Relaxed structures from a DFT study of interstitial H in amorphous In-Zn oxide (In:Zn = 1:2)

They can include metastable forms and reference structures, such as a clean host or a free molecule. Learned potentials proposed many of the starting structures, and made any amorphous part.

A periodic cell (HIn24O84Zn48, charge -1), relaxed in HSE06:
157
Lattice="12.5277 0 0 0 12.5277 0 0 0 12.5277" pbc="T T T"
Zn 10.303 2.476 0.104
In 5.305 1.043 0.261
O 1.909 6.665 0.308
O 10.742 11.733 0.411
O 5.596 3.263 0.454
O 9.167 6.625 0.483
Zn 4.64 7.804 0.457
O 6.636 8.481 0.474
O 1.299 12.402 0.749
O 7.363 1.118 0.816
O 9.02 3.82 0.907
O 11.523 9.058 0.918
In 2.836 2.766 1.206
O 8.01 10.861 1.251
Zn 12.103 0.235 1.428
Zn 5.138 5.063 1.363
In 0.99 9.581 1.666
O 11.085 1.829 1.807
In 7.244 3.128 1.8
O 3.046 10.378 1.762
O 0.009 5.201 1.928
Zn 10.441 10.473 1.915
O 4.019 1.124 2.024
Zn 12.318 3.305 2.126
Zn 8.816 5.627 2.132
O 3.506 4.494 2.232
Zn 7.683 9.102 2.181
Zn 2.541 12.278 2.245
O 6.845 5.333 2.299
In 2.174 6.236 2.345
O 4.197 7.332 2.292
In 7.908 0.072 2.523
O 1.335 2.209 2.478
O 12.29 11.008 2.651
O 1.739 8.247 3.075
Zn 3.656 9.043 3.137
O 9.414 9.382 3.129
O 8.418 2.147 3.321
O 6.121 12.225 3.344
Zn 5.757 6.694 3.352
O 9.696 12.233 3.458
O 5.891 2.996 3.561
O 6.69 8.317 3.573
O 9.883 5.91 3.68
Zn 10.276 7.892 3.901
In 4.844 1.235 4.014
In 10.383 1.674 3.998
Zn 4.258 4.091 4.012
In 12.007 5.447 4.038
O 11.883 3.214 4.205
O 1.619 5.445 4.217
O 1.938 12.45 4.172
In 1.196 1.927 4.529
Zn 9.237 10.756 4.617
In 12.472 11.324 4.634
O 11.926 7.46 4.728
Zn 5.84 10.93 4.718
O 3.324 2.562 4.893
O 4.621 5.813 4.923
Zn 1.088 8.299 4.942
O 4.298 9.695 4.864
In 7.58 2.962 5.051
Zn 7.486 8.631 5.249
O 11.816 0.643 5.305
O 7.583 4.986 5.526
O 9.23 7.937 5.631
O 1.22 10.098 5.596
O 7.552 10.573 5.593
O 4.668 12.383 5.591
In 2.923 11.276 5.718
Zn 2.647 5.749 5.787
O 10.744 10.596 5.842
O 9.544 2.56 5.892
In 9.353 5.902 5.962
O 11.277 5.205 6.122
O 6.143 2.209 6.253
Zn 11.546 3.299 6.392
In 5.999 5.929 6.444
O 0.954 2.61 6.521
O 1.621 7.231 6.566
H 7.804 0.493 6.737
O 6.412 7.945 6.731
Zn 4.72 8.89 6.718
Zn 10.174 9.034 6.894
In 3.026 2.612 6.981
Zn 12.341 6.62 7.013
Zn 11.072 12.159 6.971
Zn 5.457 0.563 7.202
O 2.394 0.41 7.428
O 3.017 4.7 7.395
O 3.376 10.053 7.456
In 7.921 11.479 7.626
Zn 9.358 1.935 7.767
Zn 6.223 3.076 7.985
O 8.82 6.43 8.027
Zn 2.383 8.185 8.029
O 11.443 8.157 8.07
O 0.102 11.687 8.144
O 6.069 5.004 8.236
O 4.227 7.504 8.25
O 8.755 9.674 8.182
O 9.778 0.078 8.341
In 0.617 1.343 8.302
O 4.544 2.039 8.271
O 11.3 2.473 8.26
Zn 7.65 8.013 8.345
O 6.001 11.729 8.454
O 12.258 5.401 8.693
In 2.155 11.18 8.678
Zn 4.169 5.58 8.823
O 7.971 2.851 8.867
Zn 1.56 4.88 8.874
Zn 12.121 9.839 8.865
Zn 8.068 4.933 9.105
O 1.828 2.886 9.338
O 1.4 9.219 9.335
In 10.774 6.776 9.547
Zn 11.286 3.844 9.627
Zn 4.801 8.219 9.934
O 2.382 6.314 9.968
O 6.693 8.338 10.045
Zn 10.869 0.177 10.063
O 9.841 4.99 10.101
Zn 9.278 9.903 10.081
Zn 5.14 12.068 10.109
In 3.812 2.342 10.157
O 4.28 4.298 10.309
O 11.069 10.688 10.263
O 0.244 0.91 10.445
Zn 7.754 1.677 10.435
O 3.109 11.808 10.366
O 5.859 1.358 10.71
O 9.52 8.081 10.761
O 8.074 11.202 10.882
O 7.436 5.326 10.985
Zn 0.775 2.732 11.118
In 1.56 7.931 11.126
O 9.513 1.313 11.191
O 12.112 6.901 11.293
Zn 5.822 4.485 11.413
Zn 1.799 0.205 11.51
O 3.795 8.718 11.466
O 11.658 3.633 11.64
Zn 3.051 5.394 11.629
In 7.68 7.302 11.582
Zn 9.218 4.897 11.889
O 3.291 1.574 11.974
Zn 11.886 10.414 11.967
O 1.26 9.8 12.104
O 5.082 11.501 12.093
In 6.753 10.354 12.164
Zn 3.272 10.477 12.22
O 1.818 3.92 12.269
O 4.85 6.033 12.259
Zn 9.011 12.233 12.267
Zn 0.247 5.338 12.47
Zn 10.711 7.672 12.459

A periodic cell (HIn24O84Zn48, charge -1), relaxed in r2SCAN:
157
Lattice="12.5277 0 0 0 12.5277 0 0 0 12.5277" pbc="T T T"
In 5.278 1.012 0.243
Zn 10.279 2.472 0.208
O 1.957 6.67 0.314
O 10.78 11.694 0.422
O 5.508 3.272 0.501
O 9.182 6.602 0.519
Zn 4.634 7.774 0.454
O 6.612 8.464 0.502
O 1.298 12.333 0.734
O 7.279 1.169 0.864
O 9.005 3.83 0.998
O 11.557 9.021 0.978
O 7.955 10.888 1.131
In 2.869 2.795 1.213
Zn 12.118 0.234 1.45
Zn 5.126 5.131 1.364
In 7.183 3.133 1.833
In 1.008 9.521 1.758
O 11.108 1.821 1.859
O 0.038 5.209 1.908
O 3.089 10.369 1.866
O 4.003 1.091 2.022
Zn 10.47 10.47 1.967
Zn 12.346 3.315 2.125
Zn 8.81 5.604 2.164
Zn 7.619 9.166 2.162
O 3.516 4.513 2.263
O 6.828 5.335 2.329
O 4.254 7.295 2.289
Zn 2.507 12.284 2.259
In 2.171 6.228 2.367
In 7.913 0.064 2.499
O 1.349 2.183 2.463
O 12.317 11.005 2.673
O 1.851 8.231 3.149
O 9.327 9.44 3.131
Zn 3.741 8.989 3.189
O 6.112 12.177 3.309
O 8.379 2.14 3.354
Zn 5.797 6.687 3.42
O 9.718 12.243 3.425
O 6.651 8.378 3.605
O 5.843 3.013 3.667
O 9.836 5.892 3.723
Zn 10.19 7.911 3.85
In 4.813 1.203 3.971
In 10.361 1.738 4.025
In 12.001 5.496 4.016
Zn 4.199 4.129 4.07
O 11.893 3.28 4.178
O 1.625 5.424 4.249
O 1.945 12.448 4.167
O 11.951 7.57 4.381
In 1.152 1.937 4.537
Zn 9.244 10.846 4.663
Zn 5.845 10.899 4.684
In 12.484 11.329 4.671
O 3.316 2.559 4.915
O 4.315 9.689 4.91
In 7.553 3.074 5.047
O 4.587 5.865 4.967
Zn 1.05 8.316 4.968
O 11.831 0.695 5.252
Zn 7.537 8.629 5.254
O 7.453 5.107 5.537
O 9.258 7.904 5.648
O 7.539 10.599 5.619
O 4.695 12.39 5.578
O 1.232 10.094 5.672
In 2.934 11.289 5.703
O 9.572 2.98 5.85
Zn 2.633 5.783 5.812
O 10.789 10.533 5.805
In 9.333 5.83 5.968
O 11.35 5.355 6.127
Zn 11.539 3.429 6.411
O 6.592 1.997 6.47
O 0.876 2.682 6.529
In 5.907 6.042 6.562
O 1.605 7.274 6.59
O 6.478 8.044 6.806
Zn 4.795 8.978 6.764
O 9.156 0.265 6.855
Zn 10.266 8.984 6.869
Zn 10.956 12.171 6.948
In 2.937 2.642 7
Zn 5.421 0.592 7.179
Zn 12.431 6.568 7.176
O 2.289 0.431 7.29
O 2.986 4.731 7.421
O 3.434 10.103 7.504
Zn 9.24 2.047 7.621
In 7.906 11.363 7.604
Zn 6.258 3.08 8.041
Zn 2.433 8.272 7.995
O 8.847 6.411 8.081
O 11.498 8.131 8.107
O 12.503 11.717 8.099
O 4.549 2.071 8.184
O 11.187 2.467 8.233
O 4.253 7.463 8.216
O 8.878 9.638 8.213
In 0.502 1.352 8.271
O 6.059 5.002 8.307
Zn 7.729 8.018 8.414
O 6.047 11.743 8.373
In 2.12 11.27 8.626
O 12.241 5.328 8.763
Zn 1.549 4.836 8.934
Zn 4.139 5.524 8.887
Zn 12.14 9.833 8.864
O 8.012 2.863 8.95
H 9.888 0.061 9.072
Zn 8.071 4.92 9.158
O 1.784 2.844 9.305
O 1.46 9.303 9.337
In 10.755 6.756 9.583
Zn 11.217 3.759 9.677
Zn 4.812 8.154 9.917
O 2.403 6.298 9.972
Zn 5.189 12.076 10.046
In 3.753 2.176 10.099
O 6.701 8.387 10.102
Zn 9.37 9.902 10.125
O 3.159 12.295 10.078
Zn 10.965 0.154 10.25
O 9.832 4.972 10.168
O 4.222 4.175 10.324
O 11.178 10.592 10.348
O 0.272 0.877 10.488
Zn 7.801 1.679 10.508
O 5.884 1.333 10.691
O 9.504 8.064 10.801
O 8.077 11.193 10.797
O 7.412 5.264 11.041
In 1.595 7.931 11.129
Zn 0.762 2.694 11.15
O 12.131 6.912 11.309
O 9.471 1.312 11.392
Zn 5.781 4.399 11.402
O 3.825 8.709 11.449
Zn 1.883 0.163 11.534
Zn 3.049 5.347 11.637
In 7.667 7.247 11.635
O 11.636 3.596 11.673
Zn 9.217 4.843 11.944
O 3.289 1.585 12.025
In 6.72 10.264 12.003
Zn 11.981 10.377 12.046
O 5.01 11.437 11.99
O 4.858 6.023 12.201
O 1.357 9.776 12.176
O 1.784 3.922 12.267
Zn 9.018 12.128 12.271
Zn 3.337 10.37 12.426
Zn 0.241 5.336 12.459
Zn 10.718 7.662 12.496

A periodic cell (HIn24O84Zn48, charge -1), relaxed in HSE06:
157
Lattice="12.5277 0 0 0 12.5277 0 0 0 12.5277" pbc="T T T"
In 5.274 1.052 0.236
Zn 10.282 2.501 0.216
O 1.945 6.667 0.322
O 10.788 11.694 0.425
O 5.546 3.284 0.486
O 9.155 6.63 0.516
Zn 4.653 7.77 0.458
O 6.627 8.486 0.48
O 1.314 12.358 0.724
O 7.251 1.163 0.896
O 8.99 3.848 0.985
O 11.552 9.022 0.981
In 2.85 2.791 1.216
O 7.971 10.902 1.194
Zn 12.126 0.237 1.435
Zn 5.125 5.102 1.365
In 1 9.527 1.743
In 7.19 3.131 1.837
O 11.118 1.827 1.858
O 0.04 5.21 1.926
O 3.07 10.368 1.862
O 4.003 1.11 2.014
Zn 10.476 10.479 1.971
Zn 12.358 3.314 2.151
Zn 8.802 5.607 2.159
Zn 7.654 9.145 2.175
O 3.511 4.499 2.262
O 6.818 5.323 2.34
O 4.234 7.303 2.293
Zn 2.51 12.289 2.255
In 2.174 6.225 2.362
In 7.898 0.082 2.527
O 1.359 2.181 2.481
O 12.33 11.006 2.666
O 1.812 8.226 3.125
O 9.356 9.43 3.141
Zn 3.704 8.994 3.187
O 8.395 2.149 3.338
O 6.103 12.189 3.323
Zn 5.78 6.692 3.401
O 9.698 12.253 3.434
O 6.661 8.363 3.591
O 5.858 2.986 3.673
O 9.856 5.902 3.707
Zn 10.219 7.908 3.87
In 4.801 1.202 3.965
In 10.375 1.726 4.014
In 12.012 5.488 4.028
Zn 4.217 4.11 4.06
O 11.907 3.269 4.186
O 1.632 5.451 4.243
O 1.959 12.448 4.172
In 1.161 1.918 4.542
O 11.941 7.533 4.503
Zn 9.255 10.84 4.666
Zn 5.829 10.906 4.687
In 12.499 11.322 4.654
O 3.32 2.554 4.925
O 4.306 9.683 4.907
O 4.607 5.84 4.97
Zn 1.064 8.307 4.968
In 7.578 3.021 5.051
O 11.846 0.675 5.224
Zn 7.519 8.63 5.25
O 7.512 5.047 5.527
O 9.24 7.907 5.646
O 1.244 10.099 5.638
O 7.531 10.594 5.607
O 4.677 12.394 5.572
In 2.935 11.286 5.71
O 9.592 2.871 5.828
Zn 2.642 5.79 5.813
O 10.81 10.518 5.789
In 9.348 5.85 5.95
O 11.331 5.314 6.125
Zn 11.535 3.39 6.396
O 6.589 1.983 6.466
O 0.887 2.65 6.526
In 5.972 5.992 6.51
O 1.605 7.268 6.601
O 6.449 7.999 6.772
Zn 4.748 8.923 6.752
O 9.166 0.211 6.884
Zn 10.253 8.984 6.867
Zn 10.977 12.155 6.919
In 2.935 2.642 6.998
Zn 12.4 6.578 7.141
Zn 5.402 0.59 7.177
O 2.294 0.426 7.315
O 2.969 4.721 7.418
O 3.417 10.107 7.495
Zn 9.269 2 7.638
In 7.882 11.342 7.585
Zn 6.266 3.065 8.035
O 8.835 6.389 8.04
Zn 2.408 8.26 8.024
O 11.483 8.136 8.111
O 12.504 11.732 8.113
O 4.536 2.076 8.186
O 11.21 2.462 8.239
O 4.23 7.488 8.238
O 8.852 9.634 8.203
In 0.521 1.353 8.284
O 6.048 4.989 8.26
Zn 7.717 7.989 8.375
O 6.061 11.765 8.382
In 2.125 11.265 8.629
O 12.241 5.351 8.756
Zn 4.147 5.537 8.848
O 8.023 2.865 8.936
Zn 1.548 4.854 8.926
Zn 12.139 9.838 8.878
H 9.822 0.141 9.117
Zn 8.082 4.922 9.147
O 1.79 2.852 9.314
O 1.451 9.313 9.353
In 10.781 6.763 9.593
Zn 11.214 3.784 9.664
Zn 4.818 8.177 9.931
O 2.388 6.314 9.98
In 3.763 2.22 10.098
O 6.706 8.329 10.051
Zn 9.34 9.9 10.115
Zn 5.184 12.098 10.055
O 3.158 12.256 10.093
Zn 10.974 0.155 10.239
O 9.836 5 10.167
O 4.233 4.206 10.306
O 11.153 10.598 10.343
O 0.276 0.89 10.482
Zn 7.812 1.686 10.494
O 5.883 1.351 10.691
O 9.519 8.064 10.788
O 8.065 11.163 10.86
O 7.409 5.303 11.018
Zn 0.761 2.715 11.144
In 1.594 7.93 11.146
O 12.133 6.921 11.319
O 9.451 1.33 11.429
Zn 5.784 4.434 11.396
Zn 1.885 0.193 11.519
O 3.825 8.715 11.467
Zn 3.046 5.356 11.629
In 7.678 7.285 11.601
O 11.642 3.611 11.665
Zn 9.187 4.881 11.938
O 3.299 1.615 12.008
Zn 11.961 10.367 12.039
O 5.006 11.468 12.017
In 6.712 10.34 12.117
O 4.845 6.018 12.223
O 1.342 9.769 12.177
O 1.792 3.923 12.278
Zn 9.035 12.14 12.279
Zn 3.329 10.374 12.425
Zn 0.248 5.337 12.473
Zn 10.711 7.665 12.495

A periodic cell (HIn24O84Zn48, charge -1), relaxed in r2SCAN:
157
Lattice="12.5277 0 0 0 12.5277 0 0 0 12.5277" pbc="T T T"
Zn 10.234 2.63 0
In 5.35 1.032 0.14
Zn 10.632 7.788 0.087
O 2.081 6.652 0.321
O 5.522 3.284 0.447
O 10.804 11.975 0.382
O 9.137 6.625 0.501
Zn 4.599 7.87 0.492
O 6.636 8.496 0.539
O 7.384 1.097 0.785
O 8.884 3.886 0.844
O 1.244 12.293 0.783
In 3.058 2.934 1.036
O 11.345 9.243 1.063
O 8.108 10.865 1.207
Zn 5.194 5.274 1.346
Zn 12.185 0.571 1.438
O 11.033 2.12 1.642
O 4.073 1.161 1.836
In 7.176 3.123 1.841
O 3.129 10.354 1.761
Zn 10.136 10.619 1.831
O 0.074 5.385 1.928
Zn 12.334 3.483 2.019
In 0.901 9.776 1.966
Zn 8.815 5.593 2.135
Zn 2.669 12.253 2.105
O 1.432 2.46 2.159
Zn 7.635 9.038 2.201
O 3.641 4.573 2.264
O 4.262 7.327 2.312
O 6.837 5.315 2.385
In 2.215 6.263 2.394
In 7.816 0.049 2.57
O 1.789 8.245 3.171
Zn 3.683 9.042 3.154
O 9.323 9.35 3.16
O 8.444 2.044 3.258
O 6.008 12.09 3.287
O 12.352 0.558 3.409
O 9.704 12.107 3.374
Zn 5.745 6.706 3.504
O 9.932 5.928 3.643
O 5.878 2.807 3.693
O 6.608 8.394 3.655
In 10.515 1.648 3.85
In 4.601 1.075 3.929
Zn 10.312 7.94 3.942
O 2.562 0.138 4.02
O 11.961 3.284 4.111
Zn 4.369 4.116 4.058
In 12.073 5.486 4.069
In 1.318 1.97 4.168
O 1.673 5.427 4.26
In 12.166 11.207 4.348
Zn 9.161 10.718 4.64
Zn 5.771 10.864 4.738
O 11.94 7.498 4.838
O 3.328 2.661 4.9
O 4.224 9.676 4.898
O 4.709 5.823 5.041
Zn 1.095 8.437 5.036
In 7.599 2.751 5.055
Zn 7.466 8.669 5.313
O 7.545 4.809 5.382
O 1.105 10.317 5.504
O 9.165 7.842 5.618
O 7.508 10.679 5.682
In 2.882 11.321 5.722
O 4.715 12.351 5.654
O 11.481 0.404 5.759
O 9.647 2.593 5.764
Zn 2.715 5.835 5.795
In 9.318 5.758 5.806
O 10.653 10.411 5.828
H 12.267 0.955 5.937
O 11.272 5.187 6.152
O 0.796 2.288 6.319
Zn 11.543 3.264 6.308
In 6.253 5.977 6.53
O 6.931 1.593 6.626
O 1.624 7.285 6.614
Zn 4.574 8.837 6.744
O 6.333 8.074 6.772
In 2.814 2.596 6.949
Zn 10.126 8.878 6.914
Zn 12.325 6.633 6.998
Zn 10.91 11.785 7.215
Zn 5.346 0.504 7.27
O 2.861 4.69 7.386
O 3.292 10.032 7.446
O 2.348 0.375 7.536
Zn 9.328 1.909 7.617
O 8.275 6.294 7.731
In 7.764 11.317 7.713
Zn 6.365 2.935 7.921
O 9.357 0.015 8.067
O 4.542 2.114 8.066
O 5.961 4.785 8.149
O 11.419 8.138 8.144
O 11.258 2.449 8.241
O 4.244 7.412 8.306
Zn 2.313 7.902 8.299
O 8.768 9.565 8.255
O 0.026 11.618 8.297
In 0.496 1.24 8.36
Zn 7.562 8.017 8.404
O 5.895 11.626 8.471
O 12.253 5.439 8.725
Zn 4.192 5.456 8.695
In 2.116 11.09 8.721
O 8.099 2.889 8.889
Zn 1.533 4.882 8.901
Zn 12.075 9.794 9.003
Zn 8.041 4.899 9.065
O 1.795 2.855 9.224
O 1.353 9.171 9.445
Zn 11.202 3.862 9.543
In 10.968 6.842 9.754
O 2.277 6.416 9.932
In 3.825 2.34 9.995
O 9.819 5.13 10.013
Zn 4.779 8.159 9.972
O 6.669 8.457 10.14
Zn 9.296 9.925 10.146
Zn 5.069 11.988 10.135
Zn 7.799 1.601 10.31
O 4.238 4.316 10.3
O 11.078 10.702 10.414
O 3.079 11.706 10.439
O 0.291 0.953 10.568
O 5.875 1.336 10.572
Zn 11.038 0.144 10.732
O 9.511 8.099 10.82
O 7.409 5.317 10.92
O 8.105 11.3 10.855
Zn 0.776 2.808 11.091
O 9.526 1.357 11.174
In 1.58 7.996 11.282
Zn 5.814 4.46 11.395
O 11.637 3.742 11.543
Zn 3.116 5.49 11.543
O 12.123 7.003 11.516
O 3.783 8.738 11.479
Zn 1.86 0.228 11.586
In 7.625 7.273 11.618
O 3.31 1.599 11.834
Zn 9.205 4.942 11.82
O 1.85 4.017 12.14
In 6.807 10.3 12.072
Zn 11.948 10.47 12.134
O 5.131 11.471 12.08
O 4.974 6.141 12.171
O 1.234 9.77 12.331
Zn 3.254 10.471 12.275
Zn 8.888 12.385 12.36
Zn 0.327 5.384 12.482

A periodic cell (HIn24O84Zn48, charge -1), relaxed in HSE06:
157
Lattice="12.5277 0 0 0 12.5277 0 0 0 12.5277" pbc="T T T"
Zn 10.247 2.638 0.001
In 5.347 1.064 0.133
Zn 10.63 7.781 0.075
O 2.055 6.648 0.328
O 5.557 3.292 0.435
O 10.798 11.966 0.404
O 9.115 6.642 0.495
Zn 4.618 7.854 0.491
O 6.649 8.511 0.516
O 7.374 1.084 0.794
O 8.885 3.887 0.826
O 1.264 12.325 0.759
In 3.034 2.921 1.043
O 11.326 9.229 1.068
Zn 5.189 5.233 1.343
O 8.096 10.872 1.273
Zn 12.193 0.552 1.451
O 11.041 2.11 1.639
O 4.077 1.176 1.826
In 7.189 3.123 1.829
O 3.112 10.357 1.763
O 0.067 5.372 1.936
Zn 10.148 10.622 1.861
Zn 12.341 3.468 2.039
In 0.881 9.771 1.985
Zn 8.809 5.596 2.126
Zn 2.668 12.259 2.097
O 1.439 2.454 2.187
Zn 7.657 9.027 2.215
O 3.626 4.558 2.257
O 4.251 7.324 2.311
O 6.834 5.294 2.378
In 2.215 6.263 2.39
In 7.809 0.072 2.588
Zn 3.664 9.042 3.148
O 8.447 2.064 3.241
O 1.776 8.238 3.164
O 9.34 9.356 3.183
O 6.011 12.113 3.3
O 12.349 0.559 3.423
O 9.678 12.135 3.398
Zn 5.733 6.693 3.49
O 9.939 5.939 3.632
O 6.636 8.351 3.647
O 5.883 2.795 3.683
In 10.518 1.644 3.838
In 4.596 1.083 3.918
O 2.569 0.138 4.018
Zn 4.368 4.097 4.047
Zn 10.321 7.938 3.957
O 11.954 3.281 4.111
In 12.072 5.481 4.065
In 1.316 1.956 4.179
O 1.666 5.446 4.248
In 12.199 11.206 4.355
Zn 9.183 10.724 4.654
Zn 5.773 10.889 4.749
O 3.325 2.651 4.904
O 11.944 7.479 4.865
O 4.238 9.675 4.888
In 7.608 2.752 5.035
O 4.717 5.798 5.035
Zn 1.095 8.432 5.038
Zn 7.459 8.66 5.314
O 7.575 4.8 5.362
O 1.134 10.318 5.504
O 9.167 7.844 5.627
O 4.709 12.377 5.649
O 9.65 2.547 5.74
O 7.511 10.665 5.682
In 2.908 11.31 5.695
O 11.528 0.391 5.771
Zn 2.706 5.82 5.794
In 9.326 5.769 5.788
O 10.675 10.411 5.834
H 12.302 0.952 5.949
O 11.257 5.172 6.134
O 0.806 2.291 6.309
Zn 11.536 3.247 6.291
In 6.274 5.951 6.494
O 6.924 1.628 6.604
O 1.627 7.277 6.621
O 6.308 8.034 6.748
Zn 4.542 8.816 6.753
In 2.815 2.58 6.944
Zn 10.129 8.883 6.923
Zn 12.306 6.639 6.974
Zn 10.933 11.79 7.217
Zn 5.361 0.518 7.262
O 2.852 4.671 7.382
O 3.363 10.128 7.438
O 2.332 0.415 7.578
Zn 9.321 1.893 7.602
O 8.277 6.271 7.696
In 7.772 11.296 7.7
Zn 6.361 2.94 7.921
O 9.351 12.525 8.041
O 4.534 2.119 8.075
O 5.959 4.794 8.118
O 11.263 2.44 8.234
O 11.419 8.143 8.16
O 4.205 7.425 8.316
Zn 2.265 7.827 8.348
O 8.754 9.555 8.255
O 0.041 11.618 8.319
In 0.5 1.249 8.372
Zn 7.551 7.991 8.367
O 5.947 11.679 8.486
O 12.244 5.443 8.706
Zn 4.198 5.456 8.66
In 2.128 11.096 8.706
O 8.099 2.889 8.881
Zn 1.521 4.873 8.892
Zn 12.098 9.794 9.029
Zn 8.045 4.906 9.06
O 1.784 2.867 9.244
Zn 11.19 3.868 9.528
O 1.378 9.176 9.454
In 10.981 6.835 9.75
O 2.236 6.414 9.948
In 3.816 2.37 9.989
O 9.818 5.144 10.009
Zn 4.776 8.165 9.979
O 6.664 8.391 10.088
Zn 9.281 9.918 10.149
Zn 5.072 12.007 10.139
Zn 7.802 1.615 10.309
O 4.238 4.335 10.279
O 11.068 10.698 10.422
O 3.079 11.695 10.433
O 0.284 0.963 10.564
O 5.874 1.354 10.58
Zn 11.042 0.14 10.729
O 9.525 8.092 10.809
O 7.402 5.352 10.91
O 8.102 11.26 10.923
Zn 0.77 2.82 11.092
O 9.524 1.348 11.181
In 1.576 8.001 11.304
Zn 5.809 4.487 11.382
O 11.635 3.748 11.529
Zn 3.1 5.487 11.543
O 12.122 7.005 11.505
O 3.774 8.731 11.492
Zn 1.868 0.246 11.557
In 7.643 7.31 11.587
O 3.318 1.624 11.819
Zn 9.18 4.969 11.815
Zn 11.925 10.457 12.15
O 5.121 11.501 12.091
O 1.852 4.011 12.158
O 4.94 6.12 12.187
In 6.793 10.366 12.182
Zn 3.232 10.464 12.277
O 1.213 9.758 12.354
Zn 8.901 12.389 12.377
Zn 0.326 5.391 12.492

A periodic cell (In24O84Zn48), relaxed in r2SCAN:
156
Lattice="12.5277 0 0 0 12.5277 0 0 0 12.5277" pbc="T T T"
Zn 10.279 2.549 0.017
In 5.384 1.032 0.119
Zn 10.803 7.827 0.161
O 5.58 3.223 0.432
Zn 4.529 7.771 0.485
O 6.638 8.44 0.547
O 10.837 11.875 0.462
O 9.304 6.643 0.552
O 2.036 7.164 0.568
O 7.427 1.065 0.817
O 1.229 12.114 0.793
O 9.002 3.837 0.869
In 2.969 2.814 1.079
O 11.678 9.239 1.162
O 8.116 10.801 1.221
Zn 5.18 5.184 1.389
In 1.298 9.023 1.468
Zn 12.301 0.466 1.615
O 11.067 1.965 1.669
O 3.196 10.133 1.655
O 4.048 1.055 1.779
In 7.241 3.08 1.801
O 0.105 5.3 1.91
Zn 10.223 10.566 1.853
Zn 12.295 3.417 2.065
Zn 8.899 5.541 2.134
Zn 2.708 12.025 2.083
O 1.327 2.262 2.17
O 3.589 4.45 2.246
Zn 7.644 9.019 2.218
O 6.914 5.237 2.267
O 4.373 7.151 2.346
In 2.251 6.144 2.436
In 7.794 0.015 2.594
O 9.4 9.3 3.139
Zn 3.844 8.868 3.174
O 5.966 12.051 3.224
O 1.91 8.175 3.264
O 9.672 12.047 3.296
O 8.426 2.05 3.384
O 5.822 2.835 3.63
Zn 5.961 6.509 3.558
O 12.346 0.33 3.661
O 9.948 5.823 3.682
O 6.663 8.297 3.668
In 10.483 1.524 3.784
In 4.596 1.065 3.877
Zn 10.259 7.812 3.938
O 2.613 0.073 3.952
O 11.883 3.18 4.116
Zn 4.284 4.109 4.087
In 12.076 5.421 4.11
In 1.28 1.877 4.226
O 1.67 5.286 4.261
Zn 9.229 10.684 4.604
O 11.946 7.48 4.725
Zn 5.817 10.877 4.718
O 3.296 2.602 4.882
O 4.281 9.675 4.859
In 7.468 3.04 5.016
Zn 0.997 8.499 4.965
O 7.352 5.183 5.116
O 4.622 5.813 5.063
Zn 7.556 8.595 5.3
O 1.07 10.373 5.396
In 12.127 11.764 5.449
O 7.528 10.634 5.643
In 2.924 11.291 5.629
O 4.754 12.356 5.629
O 9.242 7.778 5.683
Zn 2.69 5.878 5.772
O 10.807 0.927 5.862
In 9.314 5.599 5.886
O 9.295 3.386 6.098
O 10.431 10.652 6.099
O 11.381 5.154 6.151
O 0.82 2.276 6.343
Zn 11.421 3.108 6.26
O 1.57 7.319 6.516
O 6.856 1.867 6.608
In 6.166 6.055 6.573
Zn 4.705 8.913 6.695
O 6.422 8.141 6.825
In 2.797 2.681 6.932
Zn 10.127 8.913 6.939
Zn 12.317 6.627 7.006
Zn 5.441 0.593 7.192
O 3.279 9.981 7.342
O 2.821 4.743 7.386
Zn 10.349 12.302 7.418
O 2.261 0.253 7.492
Zn 9.045 2.221 7.637
In 7.632 11.165 7.701
O 8.28 6.242 7.767
O 12.206 11.79 7.862
O 4.473 2.087 8.039
Zn 6.245 3.044 8.05
Zn 2.385 8.185 7.978
O 11.452 8.2 8.148
O 5.886 4.907 8.205
O 8.765 0.296 8.319
In 0.439 1.265 8.277
O 11.149 2.44 8.285
O 4.213 7.458 8.257
O 8.802 9.588 8.335
Zn 7.67 7.968 8.441
O 5.757 11.58 8.371
In 2.287 11.12 8.727
Zn 4.094 5.505 8.763
O 12.234 5.487 8.769
Zn 12.091 9.986 8.81
Zn 1.483 4.874 8.86
O 7.921 2.97 9.095
O 1.775 2.849 9.208
Zn 8.008 4.945 9.175
O 1.363 9.267 9.253
Zn 11.155 3.904 9.519
In 10.998 6.922 9.778
Zn 4.903 8.119 9.901
In 3.823 2.248 9.987
O 2.353 6.27 9.994
Zn 7.9 1.267 10.101
O 9.832 5.215 10.07
Zn 5.157 11.962 10.125
O 6.77 8.422 10.157
Zn 9.402 10.018 10.196
O 4.282 4.208 10.28
O 11.21 10.785 10.373
O 0.358 0.906 10.515
O 5.871 1.253 10.542
O 3.151 11.746 10.453
Zn 11.099 0.19 10.759
O 9.647 8.218 10.937
O 8.11 11.318 10.881
Zn 0.815 2.811 11.036
O 7.42 5.385 11.051
In 1.683 7.947 11.057
O 9.574 1.283 11.206
Zn 5.829 4.445 11.403
O 3.862 8.675 11.382
O 11.652 3.689 11.535
Zn 3.113 5.315 11.539
O 12.223 6.988 11.514
Zn 1.851 0.182 11.625
In 7.787 7.326 11.683
O 3.228 1.611 11.837
Zn 9.24 4.921 11.861
O 1.352 9.787 12.001
In 6.836 10.258 12.097
Zn 3.378 10.432 12.149
O 5.177 11.445 12.076
O 1.797 4.07 12.229
O 4.792 6.006 12.222
Zn 12.12 10.59 12.169
Zn 8.935 12.347 12.422
Zn 0.166 5.295 12.459
